Relaxed structures: Fm-3m LaN(100) on F-43m SiGe(110)

6 cells of LaN(100) on 4 of SiGe(110), with [001] along [001]; the film is strained by +4.5% and −1.4% in the plane and −0.5% along its normal. The learned potential PET-MAD placed the film on the substrate, for up to three pairs of terminations. DFT then relaxed up to 6 Å on each side of the interface, with the rest of the substrate held and the rest of the film rigid, and the same atoms of each slab alone.

The interface (48 Ge, 8 H, 54 La, 54 N and 48 Si atoms), relaxed in r2SCAN+rVV10:
212
Lattice="0 5.5305 0 -15.6426 0 0 0 0 60.48" pbc="T T F"
H -13.681 3.64 7.244
H -9.77 3.64 7.244
H -5.859 3.64 7.244
H -1.949 3.64 7.244
H -15.629 0.519 7.274
H -11.718 0.519 7.274
H -7.807 0.519 7.274
H -3.897 0.519 7.274
Si -15.635 1.399 8.482
Si -11.725 1.399 8.482
Si -7.814 1.399 8.482
Si -3.903 1.399 8.482
Ge -13.68 2.748 8.497
Ge -9.769 2.748 8.497
Ge -5.858 2.748 8.497
Ge -1.948 2.748 8.497
Ge -15.635 0.002 10.417
Ge -11.725 0.002 10.417
Ge -7.814 0.002 10.417
Ge -3.903 0.002 10.417
Si -13.681 4.153 10.416
Si -9.771 4.153 10.416
Si -5.86 4.153 10.416
Si -1.95 4.153 10.416
Si -15.64 1.384 12.369
Si -11.729 1.384 12.369
Si -7.819 1.384 12.369
Si -3.908 1.384 12.369
Ge -13.683 2.767 12.371
Ge -9.773 2.767 12.371
Ge -5.862 2.767 12.371
Ge -1.952 2.767 12.371
Ge -11.732 0 14.325
Ge -7.821 0 14.325
Ge -3.911 0 14.325
Ge 0 0 14.325
Si -13.687 4.148 14.325
Si -9.777 4.148 14.325
Si -5.866 4.148 14.325
Si -1.955 4.148 14.325
Si -11.732 1.383 16.28
Si -7.821 1.383 16.28
Si -3.911 1.383 16.28
Si 0 1.383 16.28
Ge -13.687 2.765 16.28
Ge -9.777 2.765 16.28
Ge -5.866 2.765 16.28
Ge -1.955 2.765 16.28
Ge -11.732 0 18.236
Ge -7.821 0 18.236
Ge -3.911 0 18.236
Ge 0 0 18.236
Si -13.687 4.148 18.236
Si -9.777 4.148 18.236
Si -5.866 4.148 18.236
Si -1.955 4.148 18.236
Si -11.732 1.383 20.191
Si -7.821 1.383 20.191
Si -3.911 1.383 20.191
Si 0 1.383 20.191
Ge -13.687 2.765 20.191
Ge -9.777 2.765 20.191
Ge -5.866 2.765 20.191
Ge -1.955 2.765 20.191
Ge -11.732 0 22.146
Ge -7.821 0 22.146
Ge -3.911 0 22.146
Ge 0 0 22.146
Si -13.687 4.148 22.146
Si -9.777 4.148 22.146
Si -5.866 4.148 22.146
Si -1.955 4.148 22.146
Si -11.732 1.383 24.102
Si -7.821 1.383 24.102
Si -3.911 1.383 24.102
Si 0 1.383 24.102
Ge -13.687 2.765 24.102
Ge -9.777 2.765 24.102
Ge -5.866 2.765 24.102
Ge -1.955 2.765 24.102
Si -13.715 4.177 25.976
Si -9.743 4.16 26.038
Ge -11.723 5.466 25.97
Ge -7.755 5.527 26.043
Ge -0.066 5.517 26.028
Si -5.814 4.138 26.147
Ge -3.9 0.063 26.175
Si -1.994 4.121 26.163
Ge -13.685 2.651 27.751
Si -11.758 1.25 27.911
Si -7.725 1.436 27.945
Ge -9.791 2.576 27.884
Si -0.032 1.394 27.955
Si -3.897 1.454 28.238
Ge -5.828 2.885 28.261
Ge -1.934 2.858 28.286
Si -9.909 4.459 29.201
Si -13.646 3.803 29.744
Ge -15.361 5.496 29.765
Ge -8.043 0.144 29.871
Ge -11.891 5.422 29.894
Si -6.138 4.3 30.337
Ge -3.934 0.28 30.411
Si -1.699 4.32 30.39
N -6.418 3.758 31.989
N -1.435 3.794 32.053
N -3.946 1.099 32.194
La -6.8 1.384 32.341
La -1.104 1.364 32.267
La -11.837 1.566 32.516
La -3.946 3.77 32.52
La -9.391 4.1 32.451
La -14.226 4.301 32.555
N -14.388 1.125 32.844
N -9.205 1.788 32.768
N -11.764 3.902 32.855
N -1.44 1.556 34.85
La -3.963 1.155 34.943
N -6.489 1.492 34.872
N -3.996 4.21 34.911
N -9.069 4.301 35.022
N -11.781 1.255 35.123
La -9.203 1.325 35.085
La -14.396 1.43 35.14
N -14.523 4.039 35.115
La -6.609 3.994 35.092
La -1.334 4.002 35.079
La -11.788 4.222 35.178
N -14.397 1.319 37.694
La -11.79 1.319 37.694
N -9.183 1.319 37.694
La -6.576 1.319 37.694
N -3.969 1.319 37.694
La -1.362 1.319 37.694
La -14.397 4.085 37.694
N -11.79 4.085 37.694
La -9.183 4.085 37.694
N -6.576 4.085 37.694
La -3.969 4.085 37.694
N -1.362 4.085 37.694
La -14.397 1.319 40.326
N -11.79 1.319 40.326
La -9.183 1.319 40.326
N -6.576 1.319 40.326
La -3.969 1.319 40.326
N -1.362 1.319 40.326
N -14.397 4.085 40.326
La -11.79 4.085 40.326
N -9.183 4.085 40.326
La -6.576 4.085 40.326
N -3.969 4.085 40.326
La -1.362 4.085 40.326
N -14.397 1.319 42.958
La -11.79 1.319 42.958
N -9.183 1.319 42.958
La -6.576 1.319 42.958
N -3.969 1.319 42.958
La -1.362 1.319 42.958
La -14.397 4.085 42.958
N -11.79 4.085 42.958
La -9.183 4.085 42.958
N -6.576 4.085 42.958
La -3.969 4.085 42.958
N -1.362 4.085 42.958
La -14.397 1.319 45.59
N -11.79 1.319 45.59
La -9.183 1.319 45.59
N -6.576 1.319 45.59
La -3.969 1.319 45.59
N -1.362 1.319 45.59
N -14.397 4.085 45.59
La -11.79 4.085 45.59
N -9.183 4.085 45.59
La -6.576 4.085 45.59
N -3.969 4.085 45.59
La -1.362 4.085 45.59
N -14.397 1.319 48.221
La -11.79 1.319 48.221
N -9.183 1.319 48.221
La -6.576 1.319 48.221
N -3.969 1.319 48.221
La -1.362 1.319 48.221
La -14.397 4.085 48.221
N -11.79 4.085 48.221
La -9.183 4.085 48.221
N -6.576 4.085 48.221
La -3.969 4.085 48.221
N -1.362 4.085 48.221
La -14.397 1.319 50.799
La -9.183 1.319 50.799
La -3.969 1.319 50.799
La -11.79 4.085 50.799
La -6.576 4.085 50.799
La -1.362 4.085 50.799
N -11.79 1.322 50.883
N -6.575 1.322 50.883
N -1.361 1.322 50.883
N -14.397 4.087 50.883
N -9.183 4.087 50.883
N -3.968 4.087 50.883
N -14.394 1.311 53.212
N -9.18 1.311 53.212
N -3.966 1.311 53.212
N -11.787 4.076 53.212
N -6.573 4.076 53.212
N -1.359 4.076 53.212
La -11.789 1.318 53.301
La -6.574 1.318 53.301
La -1.36 1.318 53.301
La -14.396 4.083 53.301
La -9.181 4.083 53.301
La -3.967 4.083 53.301

The strained slab of Fm-3m LaN(100) alone (54 La and 54 N atoms), relaxed in r2SCAN+rVV10:
108
Lattice="0 5.5305 0 -15.6426 0 0 0 0 34.56" pbc="T T F"
La -11.781 1.238 6.843
La -6.569 1.435 6.846
La -1.351 1.435 6.846
La -14.386 4.004 6.831
La -9.176 4.005 6.831
La -3.96 4.018 6.825
N -14.368 1.606 6.981
N -9.189 1.606 6.981
N -3.957 1.593 6.975
N -6.574 3.922 6.976
N -1.341 3.922 6.976
N -11.778 4.359 6.99
N -11.781 1.421 9.316
N -6.566 1.448 9.286
N -1.353 1.448 9.286
N -14.393 4.214 9.3
N -9.168 4.214 9.301
N -3.96 4.238 9.277
La -14.381 1.249 9.371
La -9.181 1.249 9.372
La -3.959 1.259 9.367
La -11.781 4.012 9.369
La -6.569 4.029 9.374
La -1.35 4.029 9.374
N -14.388 1.329 12.02
La -11.781 1.329 12.02
N -9.174 1.329 12.02
La -6.566 1.329 12.02
N -3.959 1.329 12.02
La -1.352 1.329 12.02
La -14.388 4.094 12.02
N -11.781 4.094 12.02
La -9.174 4.094 12.02
N -6.566 4.094 12.02
La -3.959 4.094 12.02
N -1.352 4.094 12.02
La -14.388 1.329 14.651
N -11.781 1.329 14.651
La -9.174 1.329 14.651
N -6.566 1.329 14.651
La -3.959 1.329 14.651
N -1.352 1.329 14.651
N -14.388 4.094 14.651
La -11.781 4.094 14.651
N -9.174 4.094 14.651
La -6.566 4.094 14.651
N -3.959 4.094 14.651
La -1.352 4.094 14.651
N -14.388 1.329 17.283
La -11.781 1.329 17.283
N -9.174 1.329 17.283
La -6.566 1.329 17.283
N -3.959 1.329 17.283
La -1.352 1.329 17.283
La -14.388 4.094 17.283
N -11.781 4.094 17.283
La -9.174 4.094 17.283
N -6.566 4.094 17.283
La -3.959 4.094 17.283
N -1.352 4.094 17.283
La -14.388 1.329 19.915
N -11.781 1.329 19.915
La -9.174 1.329 19.915
N -6.566 1.329 19.915
La -3.959 1.329 19.915
N -1.352 1.329 19.915
N -14.388 4.094 19.915
La -11.781 4.094 19.915
N -9.174 4.094 19.915
La -6.566 4.094 19.915
N -3.959 4.094 19.915
La -1.352 4.094 19.915
N -14.388 1.329 22.547
La -11.781 1.329 22.547
N -9.174 1.329 22.547
La -6.566 1.329 22.547
N -3.959 1.329 22.547
La -1.352 1.329 22.547
La -14.388 4.094 22.547
N -11.781 4.094 22.547
La -9.174 4.094 22.547
N -6.566 4.094 22.547
La -3.959 4.094 22.547
N -1.352 4.094 22.547
La -14.388 1.329 25.125
La -9.174 1.329 25.125
La -3.959 1.329 25.125
La -11.781 4.094 25.125
La -6.566 4.094 25.125
La -1.352 4.094 25.125
N -11.78 1.332 25.209
N -6.566 1.332 25.209
N -1.352 1.332 25.209
N -14.387 4.097 25.209
N -9.173 4.097 25.209
N -3.959 4.097 25.209
N -14.385 1.321 27.537
N -9.171 1.321 27.537
N -3.956 1.321 27.537
N -11.778 4.086 27.537
N -6.563 4.086 27.537
N -1.349 4.086 27.537
La -11.779 1.328 27.626
La -6.565 1.328 27.626
La -1.351 1.328 27.626
La -14.386 4.093 27.626
La -9.172 4.093 27.626
La -3.958 4.093 27.626
